Relaxed structures: Ni on InAlP2(110)

The contact is strained to fit the semiconductor's face, in one or more orientations, and the learned potential PET-MAD chose the terminations. DFT then relaxed each cell, with the semiconductor's middle held.

A periodic cell with two interfaces (Al19In19Ni89P42), relaxed in r2SCAN:
169
Lattice="4.0118 5.692 0 -8.0236 5.692 0 4.5633 0.2469 38.9295" pbc="T T T"
In -2.006 2.846 0
In 2.006 2.846 0
P -4.012 4.398 0
P 0 4.398 0
In -2.006 8.538 0
P -4.012 10.09 0
Al -4.012 5.692 2.006
Al 0 5.692 2.006
Al 4.012 5.692 2.006
P -6.018 6.986 2.006
P -2.006 6.986 2.006
P 2.006 6.986 2.006
In -2.006 2.846 4.012
In 2.006 2.846 4.012
P -4.012 4.398 4.012
P 0 4.398 4.012
In -2.006 8.538 4.012
P -4.012 10.09 4.012
Al -4.012 5.692 6.018
Al 0 5.692 6.018
Al 4.012 5.692 6.018
P -6.018 6.986 6.018
P -2.006 6.986 6.018
P 2.006 6.986 6.018
P -4.118 4.247 7.827
P -3.888 9.934 7.814
In 2.012 2.815 8.049
In -2.058 2.728 8.133
P 0.011 4.435 8.109
In -1.98 8.192 8.306
Al 0.064 6.45 9.647
Al -3.207 4.934 9.817
Al 4.281 5.029 9.944
Ni -0.833 4.402 10.353
In -4.658 7.655 10.373
Ni -2.1 6.857 10.577
Ni 1.524 8.047 10.629
P 3.005 6.539 11.187
P 1.111 3.601 11.264
P -1.956 10.568 11.373
Ni 1.02 5.784 11.845
Ni 1.264 1.303 11.903
Ni 3.079 4.323 11.926
Ni -4.102 5.634 11.883
Ni -2.816 8.67 11.983
Ni -0.669 2.785 12.187
P -2.518 4.104 12.175
P -0.751 7.162 12.316
Ni -0.759 9.3 13.131
Ni -0.783 5.012 13.236
Ni -4.757 7.828 13.25
Ni 1.206 7.84 13.217
Ni -2.648 6.566 13.333
Ni 1.261 3.568 13.419
Ni 3.222 6.377 13.377
Ni -2.807 10.698 13.368
Ni 1.246 1.449 14.528
Ni -2.781 4.311 14.476
Ni -4.769 5.747 14.487
Ni -2.78 8.606 14.542
Ni -0.75 2.855 14.611
Ni 3.242 4.279 14.556
Ni 1.253 5.697 14.553
Ni -0.71 7.175 14.581
Ni 3.248 2.157 15.742
Ni -2.754 6.444 15.749
Ni -0.75 9.302 15.724
Ni 1.247 3.587 15.825
Ni -0.762 5.01 15.751
Ni 5.269 5.022 15.785
Ni 3.257 6.422 15.802
Ni 1.262 7.864 15.759
Ni 1.255 1.452 16.986
Ni -0.759 2.884 17.018
Ni -2.761 4.304 16.957
Ni 3.256 4.299 16.992
Ni -4.755 5.724 16.978
Ni 1.242 5.728 17
Ni -0.752 7.15 16.998
Ni -2.756 8.57 16.979
Ni 3.265 2.17 18.213
Ni 1.252 3.593 18.246
Ni -0.753 5.017 18.212
Ni 5.262 5.011 18.226
Ni -2.762 6.442 18.207
Ni 3.257 6.439 18.24
Ni 1.253 7.857 18.213
Ni -0.755 9.284 18.187
Ni 1.256 1.452 19.413
Ni -2.756 4.299 19.382
Ni 3.264 4.301 19.447
Ni -4.763 5.72 19.449
Ni -0.764 7.15 19.428
Ni -0.763 2.879 19.479
Ni 1.263 5.732 19.456
Ni -2.759 8.572 19.451
Ni -0.776 9.249 20.639
Ni 3.285 2.164 20.676
Ni 1.248 3.594 20.67
Ni -0.729 5.039 20.657
Ni 5.249 4.989 20.686
Ni 3.264 6.443 20.703
Ni -2.761 6.465 20.689
Ni 1.245 7.831 20.689
Ni -2.778 4.354 21.737
Ni 1.319 1.463 21.787
Ni 3.229 4.269 21.88
Ni -4.799 5.678 21.899
Ni 1.303 5.679 21.908
Ni -0.752 7.121 21.882
Ni -0.791 2.951 21.99
Ni -2.779 8.562 21.978
Ni -0.613 9.259 23.092
Ni 1.302 3.536 23.282
Ni -0.568 5.126 23.277
Ni 5.045 5.26 23.289
Ni 1.309 7.631 23.323
Ni 3.182 1.841 23.356
Ni -2.767 6.281 23.415
P 4.051 7.363 23.465
P -2.377 4.048 23.759
P 3.443 3.841 23.995
P -0.88 7.268 24.136
Ni 2.796 5.924 24.381
Ni -2.579 8.694 24.478
Al -1.015 11.018 24.605
Ni 1.278 1.466 25.22
Ni 0.584 6.191 25.259
Ni 0.437 8.856 25.385
Ni -1.725 5.079 25.585
Ni 1.855 3.948 25.702
Ni -3.694 6.887 25.764
In 2.709 7.951 26.272
In 4.141 4.932 26.427
P 2.731 2.273 26.749
P 0.139 4.748 26.795
In -1.693 8.534 26.888
P 0.485 10.539 26.864
Ni 6.437 5.754 27.079
P 2.59 7.161 28.776
P 2.634 1.604 28.913
Al 0.541 5.877 28.859
Al -3.417 5.892 28.987
Al 4.652 5.977 28.991
P -1.434 7.203 28.992
In 2.567 8.714 30.823
P 0.518 4.64 30.902
P 4.598 4.642 30.93
In -1.438 8.782 30.935
In 2.547 3.168 30.963
P 0.572 10.291 30.952
P 2.557 1.541 32.912
Al -3.46 5.939 32.912
Al 0.552 5.939 32.912
Al 4.563 5.939 32.912
P -1.454 7.233 32.912
P 2.557 7.233 32.912
In 2.557 3.093 34.918
P 0.552 4.645 34.918
P 4.563 4.645 34.918
In -1.454 8.785 34.918
In 2.557 8.785 34.918
P 0.552 10.337 34.918
P 2.557 1.541 36.924
Al -3.46 5.939 36.924
Al 0.552 5.939 36.924
Al 4.563 5.939 36.924
P -1.454 7.233 36.924
P 2.557 7.233 36.924

A periodic cell with two interfaces (Al32In28Ni126P63), relaxed in r2SCAN:
249
Lattice="4.0118 5.692 0 -12.0354 5.692 0 -7.4213 0.8689 43.4422" pbc="T T T"
In -6.018 2.846 0
In -2.006 2.846 0
In 2.006 2.846 0
P -8.024 4.398 0
P -4.012 4.398 0
P 0 4.398 0
In -6.018 8.538 0
P -8.024 10.09 0
P -2.006 1.294 2.006
Al -12.035 5.692 2.006
Al -8.024 5.692 2.006
Al -4.012 5.692 2.006
Al 0 5.692 2.006
P -10.029 6.986 2.006
P -6.018 6.986 2.006
P -2.006 6.986 2.006
In -6.018 2.846 4.012
In -2.006 2.846 4.012
P -8.024 4.398 4.012
P -4.012 4.398 4.012
P 0 4.398 4.012
In -10.029 8.538 4.012
In -6.018 8.538 4.012
P -8.024 10.09 4.012
P -2.006 1.294 6.018
Al -12.035 5.692 6.018
Al -8.024 5.692 6.018
Al -4.012 5.692 6.018
Al 0 5.692 6.018
P -10.029 6.986 6.018
P -6.018 6.986 6.018
P -2.006 6.986 6.018
In -5.971 2.851 8.038
P -7.999 4.38 7.988
P -3.966 4.387 7.992
P -0.032 4.4 8.049
In -10.082 8.537 8.019
In -6.006 8.581 7.986
P -8.055 10.051 7.962
In -1.999 2.793 8.089
Al -12.068 5.623 9.944
Al -8.061 5.728 9.922
Al -3.963 5.765 9.91
P -10.117 6.949 9.993
P -6.03 6.979 9.962
P -2.022 1.21 10.121
Al -0.027 5.607 10.119
P -1.951 7.039 10.075
P -7.976 9.801 11.731
P -3.778 4.542 11.939
Ni -5.662 5.765 11.852
P -7.805 4.69 11.995
In -10.081 8.316 12.111
In -5.925 2.701 12.24
P -0.206 4.395 12.223
In -5.975 8.352 12.285
In -2.203 2.241 12.458
Ni -2.168 4.641 13.434
Ni -8.025 3.315 13.68
Al -3.886 6.595 13.718
Ni -4.915 4.461 13.845
Al -6.935 5.95 13.858
Al -0.387 6.171 13.882
Ni -10.838 9.954 13.985
Al -8.102 10.101 14.009
P -9.874 6.96 14.36
Ni -3.347 2.66 14.704
Ni -5.843 2.069 14.835
Ni -6.636 8.323 15.275
Ni -1.019 4.064 15.561
Ni -10.724 5.386 15.604
Ni -3.045 5.431 15.647
Ni -11.568 7.677 15.619
Ni -9.116 8.614 15.583
Ni -6.883 4.199 15.655
Ni -13.24 5.566 15.697
Ni -5.493 6.063 15.74
Ni -8.246 6.316 15.69
P -9.06 4.079 15.835
Ni -4.066 7.83 15.806
P -1.739 1.953 15.911
P -4.675 3.923 15.936
Ni 0.32 6.258 16.095
P -10.878 9.765 16.108
Ni -3.287 2.891 17.4
Ni -6.609 9.623 17.643
Ni -5.725 3.258 17.732
Ni -6.86 5.561 17.75
Ni -11.714 6.17 17.746
Ni -5.515 7.424 17.716
Ni -7.946 7.749 17.683
Ni -12.799 8.458 17.745
Ni -8.14 3.616 17.802
Ni -1.875 4.962 17.754
Ni -4.365 5.203 17.775
Ni -9.305 5.844 17.805
Ni -3.005 7.063 17.77
Ni -10.367 8.065 17.771
Ni -9.032 9.961 17.779
Ni -14.081 6.51 17.884
P -4.677 1.148 18.026
Ni -11.534 10.394 17.974
Ni -6.822 6.951 19.739
Ni -2.132 2.26 19.791
Ni -4.569 2.553 19.791
Ni -7.029 2.827 19.834
Ni -3.251 4.43 19.756
Ni -5.701 4.729 19.778
Ni -8.134 5.029 19.811
Ni -10.595 5.344 19.773
Ni -13.023 5.672 19.832
Ni -4.374 6.643 19.771
Ni -9.251 7.255 19.771
Ni -11.724 7.595 19.769
Ni -5.474 8.837 19.767
Ni -7.912 9.149 19.762
Ni -10.361 9.479 19.833
Ni -0.81 4.126 19.86
Ni 0.551 6.058 19.895
Ni -1.916 6.328 19.86
Ni -2.142 3.645 21.818
Ni -4.572 3.941 21.837
Ni -7.001 4.229 21.844
Ni -9.458 4.54 21.834
Ni -11.9 4.86 21.826
Ni -3.252 5.846 21.819
Ni -5.694 6.149 21.778
Ni -8.136 6.453 21.791
Ni -10.588 6.77 21.758
Ni -13.041 7.107 21.805
Ni -4.336 8.036 21.839
Ni -6.792 8.349 21.781
Ni -9.24 8.668 21.797
Ni -11.703 9 21.796
Ni -10.334 10.89 21.84
Ni -3.454 1.738 21.879
Ni -5.884 2.03 21.9
Ni -0.783 5.535 21.88
Ni -4.586 5.37 23.823
Ni -7.021 5.647 23.809
Ni -9.465 5.952 23.788
Ni -11.902 6.283 23.81
Ni -5.678 7.558 23.815
Ni -8.136 7.872 23.796
Ni -10.598 8.188 23.761
Ni -13.046 8.524 23.811
Ni -11.657 10.41 23.807
Ni -3.448 3.121 23.869
Ni -5.863 3.427 23.928
Ni -8.311 3.72 23.911
Ni -10.771 4.032 23.875
Ni -2.129 5.049 23.85
Ni -14.35 6.603 23.872
Ni -3.188 7.235 23.9
Ni -9.212 10.071 23.85
Ni -4.722 1.194 23.998
Ni -9.515 7.38 25.72
Ni -12.936 9.994 25.744
Ni -3.497 4.565 25.809
Ni -10.787 5.46 25.828
Ni -13.229 5.804 25.845
Ni -4.541 6.799 25.85
Ni -7.025 7.077 25.771
Ni -11.962 7.73 25.795
Ni -10.544 9.573 25.782
Ni -5.917 4.918 25.864
Ni -8.373 5.169 25.854
Ni -14.388 8.017 25.898
Ni -8.113 9.215 25.944
Ni -4.763 2.604 26.013
Ni -9.649 3.23 26.011
Ni -2.076 6.4 25.99
Ni -7.144 2.947 26.054
Ni -15.926 6.103 27.275
Ni -10.791 6.959 27.694
Ni -14.124 9.805 27.709
P -10.14 10.652 27.655
P -7.295 4.688 27.755
Ni -8.399 6.772 27.777
P -6.962 8.615 27.83
Ni -11.818 9.289 27.845
P -3.529 2.552 27.911
Ni -12.043 4.974 27.921
Al -3.595 6.009 27.904
Ni -5.986 6.564 27.946
Ni -5.111 4.186 28.017
Ni -9.61 4.711 28.045
Ni -13.364 7.167 28.03
Ni -8.193 2.69 28.224
Ni -5.722 1.844 28.26
Ni -9.465 8.806 28.78
P -11.576 7.879 29.466
Al -13.208 11.172 29.457
Ni -15.33 7.033 29.709
Ni -3.335 4.188 29.81
Ni -11.247 3.829 29.912
Ni -9.909 6.459 29.943
Al -7.461 7.138 29.91
Al -13.216 5.733 30.01
Ni -3.324 6.842 30.037
Ni -5.596 5.434 30.181
In -5.479 2.831 30.752
In -8.933 3.114 30.868
In -13.587 8.72 31.113
In -9.477 8.895 31.332
P -11.37 11.054 31.275
P -7.475 5.336 31.409
P -11.284 5.458 31.382
P -3.891 5.402 31.494
P -5.448 2.113 33.286
P -5.402 7.91 33.341
Al -15.469 6.521 33.382
Al -7.361 6.544 33.45
Al -11.42 6.501 33.513
Al -3.466 6.559 33.535
P -13.424 7.787 33.457
P -9.419 7.802 33.555
In -5.421 3.656 35.338
In -9.395 3.695 35.381
P -7.393 5.249 35.442
P -15.463 5.273 35.419
In -13.44 9.408 35.41
P -11.414 5.22 35.483
P -3.425 5.221 35.473
In -9.444 9.445 35.462
P -5.415 2.163 37.425
Al -15.445 6.561 37.425
Al -11.433 6.561 37.425
Al -7.421 6.561 37.425
Al -3.41 6.561 37.425
P -13.439 7.855 37.425
P -9.427 7.855 37.425
P -5.415 7.855 37.425
In -9.427 3.715 39.43
In -5.415 3.715 39.43
P -15.445 5.267 39.43
P -11.433 5.267 39.43
P -7.421 5.267 39.43
In -13.439 9.407 39.43
In -9.427 9.407 39.43
P -15.445 10.959 39.43
P -9.427 2.163 41.436
Al -15.445 6.561 41.436
Al -11.433 6.561 41.436
Al -7.421 6.561 41.436
Al -3.41 6.561 41.436
P -17.451 7.855 41.436
P -13.439 7.855 41.436
P -9.427 7.855 41.436

A periodic cell with two interfaces (Al14In13Ni59P30), relaxed in r2SCAN:
116
Lattice="4.0118 5.692 0 -4.0118 5.692 0 0.383 2.39 39.6894" pbc="T T T"
In -2.006 2.846 0
In 2.006 2.846 0
P 0 4.398 0
P 0 10.09 0
Al 0 5.692 2.006
P -2.006 6.986 2.006
P 2.006 6.986 2.006
Al 0 11.384 2.006
P 0 4.398 4.012
In -2.006 8.538 4.012
In 2.006 8.538 4.012
P 0 10.09 4.012
Al 0 5.692 6.018
P -2.006 6.986 6.018
P 2.006 6.986 6.018
Al 0 11.384 6.018
P 0.027 4.359 8.002
In -1.979 8.517 8.023
In 1.996 8.559 8.006
P -0.01 10.1 8.027
P -1.961 6.869 9.944
Al 0.046 5.607 10.021
P 1.989 7.006 9.992
Al -0.015 11.364 10.06
In -1.908 8.085 12.12
P 0.126 4.58 12.211
In 1.884 8.171 12.234
P -0.358 10.284 12.171
Ni 1.862 5.493 13.314
Ni 0.118 2.881 13.524
Ni 0.162 11.879 13.576
Ni -1.499 4.679 13.846
Ni 0.163 9.258 14.133
Ni -1.65 7.2 14.438
P 0.18 6.101 14.458
Al 2.347 7.586 14.85
P -2.975 5.45 15.343
Ni 0.659 4.214 15.405
Ni 2.925 5.38 15.843
P -1.522 8.893 15.795
Ni 0.437 1.82 15.924
Ni 0.288 7.53 16.13
Ni 1.735 9.357 16.29
Ni -1.034 5.625 16.354
Ni 2.454 7.363 17.411
Ni 1.081 5.514 17.512
Ni -0.243 3.615 17.558
Ni -1.767 7.569 17.606
Ni -0.404 9.43 17.608
Ni 0.875 11.354 17.59
Ni -0.999 5.564 18.802
Ni 0.374 7.446 18.755
Ni 1.71 9.331 18.779
Ni 0.281 1.805 18.959
Ni 1.642 3.709 18.987
Ni 2.96 5.606 18.959
Ni -0.393 3.71 20.224
Ni 0.936 5.619 20.206
Ni -1.63 7.445 20.166
Ni 2.279 7.502 20.231
Ni -0.281 9.323 20.152
Ni 1.037 11.223 20.152
Ni 0.356 1.748 21.465
Ni 1.688 3.665 21.468
Ni -1.044 5.594 21.533
Ni 3.014 5.553 21.455
Ni 0.302 7.493 21.581
Ni 1.634 9.376 21.562
Ni -0.304 3.623 22.759
Ni 1.007 5.575 22.759
Ni 2.388 7.435 22.846
Ni 0.94 11.287 22.846
Ni -1.721 7.527 22.867
Ni -0.38 9.386 22.863
Ni -1.016 5.61 24.006
Ni 1.746 9.361 24.058
Ni 1.538 3.715 24.242
Ni 2.979 5.527 24.2
Ni 0.368 1.714 24.284
Ni 0.29 7.604 24.37
P 0.95 5.69 25.101
Ni 0.893 10.971 25.588
Ni 2.498 7.313 25.712
Ni -1.589 7.09 25.762
Ni -0.656 4.198 25.877
Ni -0.986 9.503 26.127
P 0.965 2.86 26.173
P 1.109 8.907 26.187
Ni 0.48 6.813 27.035
Ni 0.447 12.559 27.342
Al 2.504 5.752 27.712
Ni 0.725 4.119 27.959
In -1.5 5.515 28.021
Ni 2.459 8.279 27.988
Ni -1.524 8.042 28.145
Ni 0.331 9.756 28.215
Al 0.443 7.608 29.415
Al 0.366 2.186 29.489
P -1.621 9.736 29.45
P 2.051 9.378 29.807
In 2.42 5.244 31.691
In -1.631 5.297 31.741
P 0.396 6.772 31.659
P 0.38 12.544 31.656
Al 0.383 2.39 33.672
Al 0.383 8.082 33.672
P -1.623 9.376 33.672
P 2.389 9.376 33.672
In -1.623 5.236 35.678
In 2.389 5.236 35.678
P 0.383 6.788 35.678
P 0.383 12.48 35.678
Al 0.383 2.39 37.684
Al 0.383 8.082 37.684
P -1.623 9.376 37.684
P 2.389 9.376 37.684
